Relaxed structures from a DFT study of SiPh(OMe)3 adsorbed on hydroxylated monoclinic HfO2(-111), with 2.3 terminal OH and 2.3 bridging OH per nm²

They can include metastable forms and reference structures, such as a clean host or a free molecule. Learned potentials proposed many of the starting structures, and made any amorphous part.

A slab (C9H26Hf36O81Si), relaxed in r2SCAN+rVV10 with the first 45 atoms held:
153
Lattice="11.8704 0 0 -4.9449 11.0328 0 0 0 35" pbc="T T F"
H 5.751 0.775 5.004
H 0.148 4.439 5
H 6.411 8.122 5.001
O 6.536 0.742 5.556
O 0.933 4.409 5.553
O 7.196 8.091 5.554
H 7.313 2.317 5.789
H 1.708 5.995 5.787
H -3.897 9.674 5.787
O 7.827 3.063 6.194
O 2.221 6.74 6.193
O -3.384 10.418 6.194
O 10.59 0.437 6.717
O 4.985 4.115 6.717
O -0.62 7.793 6.717
O 4.18 0.523 6.891
O -1.425 4.201 6.891
O 4.84 7.878 6.891
O 1.743 1.992 7.309
Hf 9.5 2.307 7.263
O 8.008 5.67 7.308
Hf 3.895 5.984 7.263
O 2.403 9.348 7.307
Hf -1.71 9.662 7.263
Hf 6.26 0.164 7.485
O 8.253 0.694 7.528
Hf 3.756 2.563 7.468
Hf 0.655 3.841 7.484
O 2.648 4.372 7.528
Hf -1.849 6.241 7.467
Hf 6.92 7.519 7.484
O -2.957 8.05 7.527
Hf 4.416 9.918 7.467
Hf 0.508 0.409 7.787
Hf 6.774 4.087 7.787
Hf 1.168 7.764 7.787
O 5.817 2.115 8.188
O 0.213 5.793 8.187
O 6.478 9.47 8.187
O -0.555 2.245 8.378
O 5.71 5.923 8.378
O 0.104 9.6 8.378
O 8.502 3.201 8.729
O 2.897 6.879 8.728
O -2.708 10.556 8.728
O 3.699 2.757 9.432
O -1.899 6.449 9.431
O 4.351 10.117 9.44
O 6.618 0.142 9.794
O 1.01 3.836 9.789
O 7.266 7.508 9.792
O 0.203 0.297 9.939
O 6.469 3.969 9.945
O 0.868 7.656 9.936
Hf 5.499 1.968 10.294
Hf -0.113 5.66 10.296
Hf 6.134 9.342 10.319
Hf -0.267 2.276 10.539
Hf 0.391 9.632 10.541
O 4.223 0.411 10.63
O -1.38 4.093 10.609
Hf 5.999 5.954 10.567
O 4.885 7.762 10.627
O 9.63 1.676 10.678
Hf 8.513 3.489 10.744
O 4.018 5.361 10.68
O -1.593 9.039 10.668
Hf -2.704 10.847 10.748
Hf 2.917 7.179 10.754
Hf 8.386 0.1 11.014
Hf 2.759 3.795 10.975
Hf -2.857 7.475 10.975
O 1.77 1.792 11.343
O 8.049 5.475 11.323
O 2.418 9.146 11.371
O 7.246 1.933 11.514
O 1.643 5.648 11.516
O -3.987 9.305 11.517
O 4.549 3.005 11.829
O -1.058 6.69 11.841
O 5.202 10.34 11.884
O -0.273 2.547 12.563
O 5.987 6.168 12.601
O 0.357 9.858 12.577
O 8.801 3.534 12.899
O -2.443 10.879 12.917
O 3.23 7.25 12.973
O 2.411 3.648 13.065
O -3.195 7.336 13.069
O 3.094 10.984 13.131
Hf 1.459 1.687 13.494
Hf 7.742 5.346 13.475
Hf 2.085 9.044 13.518
O 5.584 1.378 13.707
O 0.005 5.082 13.72
Hf 7.578 1.937 13.788
Hf 4.491 3.192 13.787
Hf 1.994 5.604 13.779
Hf -1.118 6.899 13.8
O 6.183 8.745 13.822
Hf -3.664 9.275 13.787
Hf 5.135 10.616 13.931
O 0.224 0.106 14
Hf -1.26 3.498 14.009
O 6.506 3.753 13.999
O 0.894 7.449 14.004
Hf -0.632 10.829 14.022
Hf 5.005 7.098 14.139
O 9.655 1.626 14.38
O 4.049 5.183 14.377
O -1.577 8.926 14.388
O 3.25 1.659 14.567
O -2.321 5.344 14.555
O 3.803 9.022 14.807
O 0.401 2.723 15.091
O 6.8 6.326 15.066
O 1.03 10.107 15.059
H 0.922 3.48 15.477
H 7.282 7.078 15.488
H 1.544 10.839 15.491
O 7.301 1.344 15.714
O 1.694 4.995 15.714
O -3.868 8.7 15.743
O 5.13 10.397 16.145
H 8.103 1.255 16.235
H 2.491 4.904 16.242
H -3.012 8.652 16.181
O 4.615 7.36 16.272
H 10.973 1.171 16.496
H 1.937 7.17 16.613
Si 4.239 9.008 16.678
H 4.626 5.387 16.791
C 10.911 0.197 16.976
H 6.962 10.792 17.032
C 1.626 8.052 17.161
C 4.852 6.343 17.262
C 2.5 9.13 17.331
H -0.315 7.221 17.532
H 5.897 6.344 17.562
C 0.334 8.081 17.669
H 6.92 8.508 17.807
H 10.474 0.274 17.969
H 4.208 6.524 18.121
C 2.046 10.228 18.067
O 4.919 8.97 18.213
H 7.652 0.033 18.26
C -0.117 9.204 18.352
C 6.241 8.714 18.64
C 0.746 10.277 18.555
H -1.127 9.238 18.745
H 5.353 0.115 19.105
H 6.626 9.579 19.19
H 6.242 7.86 19.325

A slab (C9H26Hf36O81Si), relaxed in r2SCAN+rVV10 with the first 45 atoms held:
153
Lattice="11.8704 0 0 -4.9449 11.0328 0 0 0 35" pbc="T T F"
H 5.751 0.775 5.004
H 0.148 4.439 5
H 6.411 8.122 5.001
O 6.536 0.742 5.556
O 0.933 4.409 5.553
O 7.196 8.091 5.554
H 7.313 2.317 5.789
H 1.708 5.995 5.787
H -3.897 9.674 5.787
O 7.827 3.063 6.194
O 2.221 6.74 6.193
O -3.384 10.418 6.194
O 10.59 0.437 6.717
O 4.985 4.115 6.717
O -0.62 7.793 6.717
O 4.18 0.523 6.891
O -1.425 4.201 6.891
O 4.84 7.878 6.891
O 1.743 1.992 7.309
Hf 9.5 2.307 7.263
O 8.008 5.67 7.308
Hf 3.895 5.984 7.263
O 2.403 9.348 7.307
Hf -1.71 9.662 7.263
Hf 6.26 0.164 7.485
O 8.253 0.694 7.528
Hf 3.756 2.563 7.468
Hf 0.655 3.841 7.484
O 2.648 4.372 7.528
Hf -1.849 6.241 7.467
Hf 6.92 7.519 7.484
O -2.957 8.05 7.527
Hf 4.416 9.918 7.467
Hf 0.508 0.409 7.787
Hf 6.774 4.087 7.787
Hf 1.168 7.764 7.787
O 5.817 2.115 8.188
O 0.213 5.793 8.187
O 6.478 9.47 8.187
O -0.555 2.245 8.378
O 5.71 5.923 8.378
O 0.104 9.6 8.378
O 8.502 3.201 8.729
O 2.897 6.879 8.728
O -2.708 10.556 8.728
O 3.699 2.758 9.432
O -1.899 6.449 9.431
O 4.35 10.117 9.44
O 6.618 0.142 9.794
O 1.01 3.836 9.789
O 7.266 7.508 9.792
O 0.203 0.297 9.939
O 6.469 3.969 9.945
O 0.868 7.656 9.936
Hf 5.499 1.968 10.294
Hf -0.113 5.661 10.296
Hf 6.134 9.342 10.318
Hf -0.267 2.277 10.539
Hf 0.391 9.632 10.54
O 4.223 0.412 10.63
O -1.38 4.093 10.609
Hf 5.998 5.955 10.567
O 4.885 7.762 10.627
O 9.63 1.676 10.678
Hf 8.513 3.49 10.744
O 4.017 5.361 10.679
O -1.594 9.039 10.668
Hf -2.705 10.847 10.748
Hf 2.916 7.179 10.754
Hf 8.385 0.1 11.014
Hf 2.759 3.795 10.975
Hf -2.857 7.476 10.975
O 1.769 1.792 11.343
O 8.048 5.476 11.323
O 2.418 9.146 11.37
O 7.246 1.934 11.514
O 1.643 5.648 11.516
O -3.987 9.305 11.517
O 4.548 3.005 11.829
O -1.058 6.69 11.841
O 5.202 10.34 11.884
O -0.274 2.547 12.563
O 5.987 6.169 12.601
O 0.357 9.858 12.576
O 8.8 3.534 12.898
O -2.444 10.879 12.917
O 3.23 7.25 12.973
O 2.411 3.648 13.065
O -3.195 7.337 13.07
O 3.094 10.984 13.131
Hf 1.458 1.687 13.494
Hf 7.742 5.346 13.475
Hf 2.084 9.045 13.516
O 5.583 1.379 13.706
O 0.005 5.082 13.72
Hf 7.577 1.937 13.787
Hf 4.491 3.193 13.787
Hf 1.994 5.604 13.778
Hf -1.119 6.899 13.8
O 6.183 8.746 13.823
Hf -3.664 9.275 13.788
Hf 5.135 10.616 13.93
O 0.223 0.106 13.999
Hf -1.261 3.498 14.009
O 6.505 3.753 13.999
O 0.894 7.449 14.002
Hf -0.632 10.829 14.022
Hf 5.004 7.099 14.139
O 9.654 1.627 14.379
O 4.049 5.184 14.378
O -1.578 8.927 14.387
O 3.249 1.66 14.567
O -2.321 5.345 14.555
O 3.802 9.022 14.805
O 0.4 2.723 15.09
O 6.8 6.327 15.066
O 1.03 10.108 15.056
H 0.922 3.48 15.476
H 7.282 7.078 15.489
H 1.544 10.84 15.489
O 7.3 1.344 15.713
O 1.694 4.989 15.712
O -3.869 8.703 15.745
O 5.123 10.4 16.144
H 8.103 1.255 16.233
H 2.493 4.896 16.237
H -3.012 8.655 16.182
O 4.621 7.365 16.273
H 10.961 1.177 16.493
H 1.954 7.154 16.599
Si 4.233 9.01 16.677
H 4.639 5.392 16.794
C 10.9 0.205 16.975
H 6.952 10.802 17.035
C 1.627 8.035 17.139
C 4.861 6.349 17.265
C 2.489 9.12 17.32
H -0.312 7.188 17.481
H 5.905 6.355 17.566
C 0.327 8.054 17.627
H 6.911 8.526 17.815
H 10.46 0.283 17.968
C 2.015 10.216 18.047
H 4.215 6.529 18.122
H 7.612 0.027 18.248
O 4.907 8.979 18.216
C -0.144 9.175 18.3
C 0.707 10.254 18.515
C 6.228 8.73 18.646
H -1.161 9.202 18.677
H 5.299 0.091 19.057
H 6.609 9.596 19.197
H 6.232 7.876 19.33

A slab (C9H26Hf36O81Si), relaxed in r2SCAN+rVV10 with the first 45 atoms held:
153
Lattice="11.8704 0 0 -4.9449 11.0328 0 0 0 35" pbc="T T F"
H 5.751 0.775 5.004
H 0.148 4.439 5
H 6.411 8.122 5.001
O 6.536 0.742 5.556
O 0.933 4.409 5.553
O 7.196 8.091 5.554
H 7.313 2.317 5.789
H 1.708 5.995 5.787
H -3.897 9.674 5.787
O 7.827 3.063 6.194
O 2.221 6.74 6.193
O -3.384 10.418 6.194
O 10.59 0.437 6.717
O 4.985 4.115 6.717
O -0.62 7.793 6.717
O 4.18 0.523 6.891
O -1.425 4.201 6.891
O 4.84 7.878 6.891
O 1.743 1.992 7.309
Hf 9.5 2.307 7.263
O 8.008 5.67 7.308
Hf 3.895 5.984 7.263
O 2.403 9.348 7.307
Hf -1.71 9.662 7.263
Hf 6.26 0.164 7.485
O 8.253 0.694 7.528
Hf 3.756 2.563 7.468
Hf 0.655 3.841 7.484
O 2.648 4.372 7.528
Hf -1.849 6.241 7.467
Hf 6.92 7.519 7.484
O -2.957 8.05 7.527
Hf 4.416 9.918 7.467
Hf 0.508 0.409 7.787
Hf 6.774 4.087 7.787
Hf 1.168 7.764 7.787
O 5.817 2.115 8.188
O 0.213 5.793 8.187
O 6.478 9.47 8.187
O -0.555 2.245 8.378
O 5.71 5.923 8.378
O 0.104 9.6 8.378
O 8.502 3.201 8.729
O 2.897 6.879 8.728
O -2.708 10.556 8.728
O 3.701 2.766 9.433
O -1.908 6.445 9.44
O 4.359 10.117 9.433
O 6.614 0.147 9.784
O 1.002 3.832 9.796
O 7.28 7.501 9.793
O 0.204 0.297 9.943
O 6.472 3.977 9.938
O 0.866 7.654 9.94
Hf 5.492 1.977 10.293
Hf -0.127 5.663 10.315
Hf 6.159 9.329 10.294
Hf 5.999 5.956 10.537
Hf 0.393 9.63 10.543
O 4.227 0.413 10.618
Hf -0.27 2.28 10.569
O -1.383 4.087 10.623
O 4.885 7.769 10.615
O 9.624 1.677 10.675
O 4.017 5.361 10.668
Hf 2.907 7.171 10.747
O -1.581 9.035 10.678
Hf -2.7 10.848 10.746
Hf 8.517 3.49 10.755
Hf 8.363 0.115 10.979
Hf 2.753 3.798 10.977
Hf -2.831 7.468 11.007
O 1.777 1.798 11.337
O 8.032 5.466 11.361
O 2.433 9.147 11.353
O 7.237 1.95 11.505
O 1.628 5.631 11.517
O -3.97 9.304 11.508
O 4.555 3.011 11.839
O 5.21 10.358 11.84
O -1.056 6.669 11.882
O -0.286 2.518 12.602
O 5.969 6.206 12.568
O 0.389 9.892 12.572
O 8.813 3.506 12.936
O 3.193 7.201 12.918
O -2.408 10.881 12.909
O 2.429 3.662 13.073
O -3.183 7.343 13.103
O 3.084 11.009 13.08
Hf 1.469 1.675 13.483
Hf 7.715 5.352 13.489
Hf 2.13 9.035 13.501
O 5.606 1.397 13.731
O 6.251 8.741 13.737
Hf 7.599 1.923 13.792
Hf 4.495 3.211 13.798
O -0.019 5.062 13.803
Hf 1.969 5.603 13.787
Hf -3.623 9.286 13.806
Hf 5.156 10.558 13.8
Hf -1.13 6.902 13.902
O 0.242 0.083 14.008
O 6.506 3.769 14.014
Hf 4.999 7.147 14.027
O 0.908 7.455 14.008
Hf -0.604 10.839 14.014
Hf -1.269 3.474 14.126
O 9.661 1.531 14.424
O 4.051 5.245 14.413
O -1.548 8.961 14.411
O 9.472 5.336 14.546
O 3.278 1.665 14.559
O 3.917 9.017 14.578
O 0.516 2.668 15.068
O 6.663 6.39 15.088
O 1.074 10.083 15.101
H 1.013 3.418 15.474
H 7.195 7.131 15.489
H 1.586 10.84 15.489
O 7.296 1.375 15.747
O 7.96 8.674 15.73
O 1.762 5.016 15.758
H 2.642 4.942 16.141
H 8.11 1.283 16.248
O -0.959 6.621 16.224
H 0.015 8.43 16.316
H -3.117 8.555 16.26
O -1.519 3.831 16.384
H 10.329 1.805 16.669
H 7.556 4.038 16.678
C -0.054 7.532 16.92
H 0.921 7.057 17
Si -1.699 5.374 17.052
C 10.534 2.689 17.268
O 8.613 5.741 17.271
C 7.584 4.777 17.483
H 6.633 5.305 17.491
H -0.313 2.654 17.631
H -0.451 7.76 17.909
H 1.05 4.695 17.963
H 9.839 2.763 18.105
H 7.728 4.263 18.44
C -0.879 5.275 18.719
C 0.467 4.906 18.855
H 9.226 5.867 19.798
C -1.605 5.566 19.88
C 1.062 4.827 20.106
H 2.104 4.541 20.191
C -1.01 5.487 21.135
C 0.323 5.116 21.249
H -1.587 5.718 22.023
H 0.788 5.054 22.226
